Relaxed structures: amorphous Ti63La37 oxide

A learned potential made each cell by melting and quenching, and DFT then relaxed it at 0 K.

A cell of the glass, with its volume free (La14O67Ti23), relaxed in r2SCAN+rVV10:
104
Lattice="11.1129 0 0 0 11.1129 0 0 0 11.1129" pbc="T T T"
O 8.907 10.064 0.021
O 3.184 0.703 0.111
Ti 8.028 6.102 0.217
La 1.566 7.038 0.239
Ti 10.576 9.689 0.255
O 6.874 0.678 0.427
O 3.901 6.619 0.46
O 11.098 4.194 0.809
La 4.621 4.287 0.905
La 1.086 1.573 1.015
O 4.814 8.995 1.018
O 9.088 2.205 1.102
O 10.815 8.082 1.166
O 8.163 7.48 1.293
Ti 3.659 10.565 1.31
O 2.295 9.105 1.483
O 2.581 3.397 1.711
O 8.245 4.897 1.687
La 7.097 9.597 1.856
O 11.014 10.665 1.923
O 6.165 3.122 2.346
Ti 9.63 3.583 2.253
O 1.947 6.074 2.389
O 5.07 0.091 2.486
O 2.514 0.159 2.636
Ti 1.367 4.395 2.731
O 5.492 5.519 2.815
O 11.106 2.509 2.914
La 3.95 7.355 2.903
Ti 1.341 9.787 2.987
O 7.674 0.492 3.126
Ti 6.189 1.445 3.051
La 9.78 7.176 3.102
O 10.657 4.993 3.253
Ti 6.993 4.666 3.401
O 8.602 3.298 3.768
O 5.724 8.618 3.755
O 8.407 8.97 3.761
La 9.758 0.758 3.978
O 0.402 8.45 3.999
O 2.738 9.01 4.188
O 7.79 6.164 4.324
O 1.884 4.121 4.427
O 0.749 10.923 4.586
O 5.612 1.629 4.763
La 4.359 10.547 4.939
Ti 7.106 8.457 4.963
O 6.337 4.292 5.201
O 3.248 6.682 5.308
Ti 1.521 7.895 5.438
O 2.958 1.482 5.467
La 3.887 3.625 5.528
La 10.752 4.264 5.539
O 6.741 10.028 5.709
O 0.387 6.519 5.785
Ti 1.329 0.915 5.869
O 11.016 2.002 5.925
Ti 7.176 5.665 6.127
O 6.056 7.087 6.199
O 8.943 0.3 6.283
O 8.671 8.137 6.375
O 8.965 5.523 6.695
O 4.057 8.856 6.673
La 6.787 1.234 6.847
Ti 4.084 7.025 6.889
O 1.072 8.837 6.936
Ti 8.598 9.788 7.088
O 4.557 0.156 7.265
O 8.55 2.882 7.288
O 2.297 3.607 7.376
O 4.464 5.208 7.549
O 1.291 0.465 7.677
O 5.172 2.693 7.799
O 2.467 6.681 7.819
La 10.49 7.114 7.869
O 6.975 5.004 8.021
O 10.674 4.496 8.117
O 10.074 9.861 8.143
O 7.136 10.048 8.166
La 10.215 1.379 8.312
Ti 8.775 4.337 8.314
Ti 4.489 9.729 8.316
Ti 2.677 4.955 8.463
Ti 0.978 9.825 8.692
Ti 5.543 4.093 8.813
La 3.23 1.461 8.916
O 4.738 7.885 8.985
O 2.816 9.948 9.012
O 8.035 1.025 9.338
O 3.842 4.027 9.737
O 0.427 8.416 9.743
O 5.236 10.876 9.685
O 0.92 2.535 9.837
O 9.311 3.236 9.826
O 1.331 5.335 9.772
O 9.144 5.942 9.858
Ti 7.011 10.542 9.982
Ti 11.098 4.046 10.084
O 0.388 10.945 10.192
O 6.453 3.333 10.328
O 6.768 8.802 10.57
Ti 5.265 7.664 10.695
O 6.269 6.045 10.771
Ti 7.809 2.093 10.859

A cell of the glass, with its volume free (La12O62Ti22), relaxed in r2SCAN+rVV10:
96
Lattice="10.7656 0 0 0 10.7656 0 0 0 10.7656" pbc="T T T"
Ti 5.526 2.363 0.052
Ti 2.922 3.988 0.095
Ti 2.851 0.322 0.18
O 3.833 5.612 0.249
O 7.229 9.293 0.202
O 2.091 2.112 0.305
O 4.631 0.818 0.607
Ti 5.809 5.342 0.564
Ti 0.137 0.954 0.654
O 7.173 1.889 0.747
O 3.25 9.264 0.69
La 8.731 3.773 0.963
O 10.699 5.363 1.133
O 4.841 3.636 1.32
O 9.639 10.601 1.284
La 5.468 9.225 1.573
O 7.195 5.492 1.727
La 1.049 8.821 1.826
O 1.723 0.348 1.924
O 10.73 2.36 1.913
O 2.233 4.029 2.111
O 2.293 6.768 2.196
Ti 1.702 2.192 2.541
Ti 0.877 5.584 2.66
O 3.59 2.05 2.941
O 5.135 7.263 2.913
O 8.576 2.925 3.237
O 0.015 7.203 3.224
O 6.153 10.603 3.223
Ti 4.064 3.828 3.28
La 8.36 0.436 3.358
O 5.841 4.28 3.586
Ti 3.523 7.044 3.627
O 8.378 8.54 3.585
O 2.712 8.762 3.816
La 7.19 6.418 3.986
O 0.047 4.656 4.091
O 3.251 5.291 4.099
O 10.653 10.029 4.111
O 1.279 1.903 4.32
La 4.455 0.64 4.509
Ti 9.806 8.166 4.585
Ti 9.492 3.429 4.688
O 4.329 3.058 5.127
Ti 0.427 0.574 5.24
O 9.634 1.607 5.249
Ti 6.193 3.559 5.243
O 6.712 1.735 5.338
O 7.929 4.299 5.317
O 9.212 6.641 5.415
O 2.305 10.582 5.585
O 3.829 7.502 5.677
O 0.808 7.729 5.836
O 6.482 8.231 5.783
Ti 2.379 8.628 5.752
O 5.791 5.562 5.969
O 9.229 9.192 6.249
Ti 0.19 5.779 6.337
O 10.021 4.146 6.618
O 1.746 5.112 6.684
O 4.388 0.413 6.854
Ti 5.337 7.056 6.87
Ti 7.671 8.855 7.031
O 0.496 0.36 7.233
O 6.114 3.365 7.241
Ti 6.936 1.697 7.261
La 3.71 4.055 7.335
O 6.926 10.536 7.405
Ti 2.429 0.362 7.465
O 2.33 2.141 7.582
O 2.364 9.029 7.615
O 8.47 2.172 7.908
La 8.007 4.888 7.86
O 10.479 6.408 8.04
O 7.142 7.115 7.995
O 4.312 6.179 8.104
La 0.17 2.786 8.289
La 0.088 8.799 8.277
O 5.157 8.74 8.396
Ti 5.1 10.518 8.351
O 8.575 9.044 8.803
O 3.418 0.113 9.133
O 6.039 1.305 9.093
O 9.641 4.401 9.518
O 4.075 3.225 9.667
O 1.58 4.697 9.728
La 3.38 7.491 9.735
La 8.144 0.37 9.938
Ti 7.53 7.769 9.884
Ti 0.012 5.861 9.99
O 9.915 1.84 10.184
O 6.649 4.234 10.173
O 0.935 7.506 10.2
O 1.045 10.489 10.24
O 8.894 6.764 10.308
O 5.883 7.109 10.626

A cell of the glass, with its volume free (La14O65Ti22), relaxed in r2SCAN+rVV10:
101
Lattice="10.996 0 0 0 10.996 0 0 0 10.996" pbc="T T T"
La 1.222 5.796 0.041
O 2.835 3.807 0.207
Ti 8.183 10.382 0.389
Ti 1.661 2.411 0.485
O 0.125 3.487 0.464
O 0.242 0.822 0.716
O 8.512 2.131 0.73
O 10.631 7.4 0.909
Ti 7.224 5.473 1.068
La 0.669 9.345 1.248
O 6.925 0.299 1.326
O 2.435 7.538 1.365
O 5.547 6.072 1.67
O 5.456 2.051 1.822
O 8.818 9.534 1.847
O 2.471 1.639 1.889
La 4.376 4.055 1.996
O 7.163 3.917 2.085
O 8.1 6.614 2.078
O 4.667 8.589 2.266
Ti 7.306 2.1 2.449
O 0.715 5.243 2.518
La 4.539 10.967 2.509
Ti 3.087 7.798 3.029
O 8.774 0.978 3.152
La 0.05 1.476 3.221
La 10.07 6.892 3.316
O 2.445 9.599 3.292
O 3.197 5.682 3.521
O 10.741 9.754 3.456
La 6.428 7.513 3.589
Ti 8.28 10.243 3.607
O 6.504 10.059 3.718
O 9.74 3.366 3.937
O 1.672 3.022 4.108
Ti 1.466 4.873 4.062
O 6.755 2.199 4.192
O 1.421 7.494 4.171
O 8.487 8.428 4.242
O 4.421 3.199 4.252
Ti 1.042 9.284 4.646
O 4.286 7.578 4.68
O 0.996 0.265 5.112
O 8.579 5.892 5.104
O 5.791 5.261 5.225
O 0.09 5.388 5.256
Ti 3.085 2.697 5.364
Ti 9.539 4.21 5.417
Ti 4.014 5.798 5.358
Ti 6.106 3.215 5.523
O 3.739 0.809 5.64
O 8.69 10.542 5.624
O 2.589 4.631 5.79
O 10.511 8.325 5.942
Ti 8.766 8.798 6.101
O 7.811 3.801 6.164
O 6.91 7.674 6.187
O 2.009 9.227 6.358
Ti 7.327 5.903 6.542
O 4.448 3.077 6.706
La 4.454 8.799 6.747
Ti 1.737 0.105 6.755
O 6.438 1.836 6.792
O 10.346 3.045 6.789
O 2.008 2.071 6.991
O 3.597 6.588 6.976
La 1.073 6.719 7.114
Ti 4.757 1.148 7.231
La 8.603 1.409 7.42
O 5.946 10.591 7.439
O 0.321 0.232 7.891
O 6.028 5.091 7.859
O 8.405 5.92 8.044
O 8.378 8.962 8.001
O 3.36 10.708 7.954
Ti 0.667 2.757 8.061
O 1.292 4.327 8.55
La 3.85 4.419 8.805
O 5.416 8.495 8.818
Ti 6.867 9.641 8.774
O 4.386 1.749 8.992
O 0.227 6.918 9.116
O 7.966 3.119 9.18
Ti 7.183 4.864 9.25
O 10.304 2.013 9.31
O 7.639 0.276 9.483
Ti 3.182 0.243 9.711
O 1.851 1.659 9.755
Ti 0.164 0.272 9.89
O 3.308 6.29 9.947
La 9.173 7.456 9.969
O 1.701 10.139 10.144
O 5.782 4.145 10.418
O 6.927 6.425 10.376
O 9.944 9.992 10.371
La 6.189 1.831 10.482
Ti 9.415 3.168 10.641
O 7.224 9.039 10.635
O 8.801 4.909 10.813
La 4.79 7.703 10.93
O 4.354 10.771 10.974

A cell of the glass, with its volume free (La12O62Ti22), relaxed in r2SCAN+rVV10:
96
Lattice="10.7462 0 0 0 10.7462 0 0 0 10.7462" pbc="T T T"
O 3.454 0.178 0.039
O 8.984 8.326 0.006
Ti 4.104 1.823 0.248
Ti 4.096 7.07 0.218
Ti 1.27 7.457 0.188
O 9.743 0.139 0.579
O 9.094 4.735 0.805
O 4.603 3.808 0.965
La 1.372 0.254 1.188
O 5.857 1.354 1.269
O 7.6 6.619 1.347
O 0.036 6.758 1.253
O 2.585 7.999 1.344
La 9.014 2.278 1.534
Ti 8.767 9.669 1.529
O 6.867 9.112 1.775
O 0.484 2.339 1.863
La 2.043 3.943 1.877
O 4.89 7.013 1.953
O 3.467 1.927 2.126
O 7.031 3.714 2.17
Ti 6.157 0.12 2.492
Ti 5.273 3.138 2.536
Ti 8.285 5.273 2.581
O 10.066 9.105 2.621
O 8.075 0.371 2.668
Ti 6.472 7.452 2.729
O 4.537 10.087 2.842
O 2.036 10.505 3.438
O 9.536 6.461 3.544
O 6.905 5.855 3.649
La 3.191 8.325 3.56
Ti 3.501 0.897 3.744
O 9.181 4.004 3.691
O 4.44 4.14 3.729
O 5.466 1.486 3.811
O 1.089 4.948 4.183
O 7.89 8.267 4.26
Ti 9.786 8.401 4.327
O 5.418 7.956 4.445
O 2.356 2.13 4.467
Ti 10.136 5.2 4.723
O 0.976 8.306 4.65
O 9.64 9.978 5.307
O 3.904 0.138 5.509
La 1.058 0.538 5.631
O 7.231 2.042 5.589
La 6.523 4.386 5.579
O 6.791 10.253 5.621
O 9.873 1.809 5.677
La 2.713 4.105 5.703
Ti 6.638 8.37 5.656
Ti 8.469 0.708 5.846
Ti 5.538 0.963 5.84
O 10.094 7.108 6.004
O 3.041 7.848 6.007
O 4.695 2.728 6.173
O 9.168 4.792 6.411
O 4.586 5.543 6.382
O 7.206 6.62 6.388
Ti 1.182 7.72 6.396
O 1.238 2.669 6.995
O 1.501 5.892 7.082
Ti 4.153 7.045 7.214
Ti 8.727 6.62 7.327
O 1.067 9.274 7.34
O 5.445 8.339 7.394
O 8.522 0.817 7.728
O 5.773 0.955 7.68
La 9.699 3.028 7.834
O 8.488 8.365 7.801
Ti 4.763 2.848 8.014
O 6.32 3.82 7.977
O 3.328 1.41 8.332
O 3.249 4.062 8.356
O 3.066 7.192 8.725
Ti 1.84 2.386 8.79
La 3.188 9.799 8.781
Ti 1.842 5.402 8.863
O 0.591 1.097 9.044
La 9.963 9.851 9.022
Ti 7.102 1.193 9.072
O 8.331 5.99 9.128
O 0.695 4.034 9.193
O 0.202 6.658 9.463
La 6.78 8.164 9.609
O 5.486 2.241 9.75
O 8.22 2.474 9.84
O 7.367 10.454 9.928
O 5.406 6.231 10.013
O 1.193 9.202 10.214
O 4.618 8.656 10.33
La 6.668 4.367 10.399
O 2.436 2.607 10.646
O 2.45 5.84 10.727
Ti 9.443 6.423 10.733

A cell of the glass, with its volume free (La14O67Ti23), relaxed in r2SCAN+rVV10:
104
Lattice="11.1387 0 0 0 11.1387 0 0 0 11.1387" pbc="T T T"
O 5.04 10.987 0.173
O 2.367 7.57 0.3
O 2.366 1.117 0.688
O 5.95 8.284 0.787
Ti 6.439 10.014 0.752
O 6.161 5.496 0.898
O 11.043 6.479 0.873
La 10.047 2.511 1.147
Ti 0.636 8.291 1.113
O 10.796 0.265 1.182
O 8.148 10.687 1.202
La 3.881 6.117 1.448
O 3.087 3.577 1.551
Ti 9.248 6.558 1.577
O 1.805 9.756 1.553
La 4.641 1.646 1.707
O 0.495 4.202 1.672
O 8.925 4.754 1.692
O 10.005 8.67 1.775
Ti 1.352 0.322 2.026
Ti 9.426 10.424 2.627
O 5.754 10.534 2.673
Ti 1.745 3.644 2.86
O 7.954 7.05 2.879
O 3.98 8.042 2.929
O 0.827 1.974 2.97
O 3.153 0.138 3.147
La 7.185 4.622 3.209
O 0.966 7.806 3.178
O 9.115 1.011 3.297
O 6.169 2.416 3.292
O 2.351 5.45 3.282
Ti 4.351 9.682 3.599
O 0.204 10.525 3.606
O 5.004 5.149 3.722
O 3.325 2.712 3.85
O 10.065 6.082 3.848
O 8.456 9.601 3.921
Ti 0.831 6.174 4.042
Ti 8.724 7.542 4.503
La 7.023 0.527 4.619
Ti 0.832 9.098 4.588
O 0.505 4.197 4.702
Ti 3.439 1.075 4.847
Ti 4.663 3.624 4.837
O 5.591 8.637 4.828
O 2.625 9.115 4.977
La 10.932 1.357 5.146
La 3.853 6.818 5.05
O 10.325 8.242 5.177
O 4.569 10.795 5.189
O 8.138 5.784 5.294
O 9.187 3.079 5.441
Ti 9.846 4.753 5.355
O 1.501 6.678 5.598
O 6.462 3.749 5.663
O 4.783 1.974 5.836
O 2.089 1.013 5.963
O 3.591 4.455 5.976
O 8.115 8.236 6.219
O 0.373 10.035 6.266
O 9.116 0.202 6.352
O 5.857 6.634 6.483
Ti 6.261 8.601 6.467
Ti 9.67 9.56 6.578
Ti 6.852 5.066 6.777
O 10.46 5.398 6.892
O 6.663 10.364 6.99
La 1.513 4.655 7.184
La 2.696 10.073 7.188
O 0.024 2.444 7.493
O 4.892 8.488 7.747
La 8.784 2.353 7.894
O 8.2 4.583 7.87
O 3.207 6.194 8.029
O 5.519 4.757 8.124
La 4.625 2.583 8.196
O 9.678 9.008 8.26
Ti 5.037 6.596 8.398
O 4.323 0.073 8.59
O 6.719 1.408 8.629
Ti 6.118 10.84 8.685
O 2.346 2.894 8.836
La 9.354 6.48 8.816
O 2.384 8.562 8.929
O 1.383 0.183 9.051
Ti 0.655 1.797 9.094
O 6.893 6.839 9.056
O 0.705 6.154 9.307
Ti 2.412 6.927 9.637
O 9.962 1.404 9.728
O 7.106 9.968 10.013
O 9.971 4.557 10.221
O 4.548 6.786 10.181
La 9.611 10.246 10.366
O 4.395 2.666 10.578
La 2.857 10.119 10.633
O 0.733 2.912 10.72
O 2.427 4.994 10.696
O 0.308 8.993 10.665
Ti 2.689 3.155 10.824
Ti 0.394 5.003 10.898
Ti 6.539 6.851 10.926
O 8.439 7.038 11.134

A cell of the glass, with its volume free (La14O67Ti23), relaxed in r2SCAN+rVV10:
104
Lattice="11.1049 0 0 0 11.1049 0 0 0 11.1049" pbc="T T T"
O 10.648 3.739 0.093
Ti 7.021 7.497 0.347
Ti 3.625 8.302 0.358
Ti 5.596 10.688 0.435
Ti 10.002 1.809 0.457
O 2.3 3.13 0.534
O 10.883 9.584 0.746
O 8.885 0.346 1.027
O 4.894 7.159 0.982
O 1.743 8.071 1.029
O 8.382 3.222 1.073
O 10.613 6.624 1.126
O 6.849 9.219 1.073
Ti 8.962 9.626 1.061
Ti 1.604 10.152 1.31
O 5.505 4.014 1.533
Ti 7.193 4.531 1.636
O 1.98 0.813 1.691
O 3.476 9.724 1.689
O 5.879 0.595 1.956
La 0.849 4.663 2.001
O 7.299 6.494 1.956
O 10.647 1.997 2.125
Ti 0.099 7.98 2.107
O 3.208 5.166 2.221
O 9.372 8.728 2.611
O 1.264 9.763 3.143
La 8.459 1.884 3.247
La 4.01 3.015 3.184
La 4.901 6.704 3.333
O 7.495 4.321 3.454
O 10.243 4.377 3.628
O 0.279 6.981 3.586
O 5.104 9.241 3.613
Ti 5.716 0.008 3.668
Ti 3.283 9.495 3.7
O 1.62 3.372 3.818
La 8.967 6.487 3.843
O 3.731 0.406 3.912
O 7.572 10.723 3.855
La 1.089 1.082 4.022
O 2.969 7.759 4.008
O 6.084 1.901 4.174
O 10.108 0.266 4.464
Ti 9.016 10.004 4.833
O 4.438 4.779 4.883
O 6.829 6.78 4.976
Ti 0.169 4.18 5.094
O 9.734 8.379 5.258
O 1.447 5.478 5.53
O 8.236 2.226 5.72
La 6.705 4.105 5.717
La 1.025 7.917 5.7
O 2.779 9.856 5.689
O 5.57 10.899 5.675
O 2.698 1.753 5.916
O 0.216 2.585 5.939
Ti 3.786 0.265 6.072
O 9.704 5.071 6.055
Ti 6.874 1.017 6.218
Ti 3.156 5.314 6.198
O 8.373 10.556 6.43
O 5.636 2.334 6.746
Ti 6.652 7.308 6.715
O 3.2 6.989 6.816
O 5.937 8.791 7.348
Ti 1.829 2.462 7.441
O 2.925 4.003 7.388
O 5.833 5.802 7.358
La 9.671 1.69 7.621
O 11.05 6.938 7.625
O 8.228 7.249 7.639
O 0.873 0.756 7.737
Ti 9.598 5.94 7.687
O 3.975 0.131 7.862
O 7.296 0.926 8.004
La 3.697 8.852 8.24
O 0.358 3.388 8.327
O 8.03 4.468 8.37
O 1.24 9.157 8.446
La 7.809 9.731 8.689
La 5.358 1.824 9.026
O 9.938 10.654 9.029
Ti 6.586 5.411 9.091
Ti 0.638 10.728 9.121
O 2.522 2.274 9.255
O 9.979 5.56 9.492
O 5.391 4.187 9.567
O 8.987 2.416 9.81
O 6.267 7.155 9.787
Ti 1.026 3.485 10.031
La 0.511 7.278 9.995
O 3.039 7.348 10.009
O 6.655 0.087 10.265
Ti 8.981 4.166 10.275
O 1.563 5.177 10.311
O 4.623 9.431 10.432
O 0.388 1.418 10.513
O 2.023 10.586 10.556
O 8.636 8.336 10.775
O 7.56 5.295 10.868
Ti 2.519 1.342 11.047
O 4.281 1.037 11.054
La 3.812 5.102 11.089
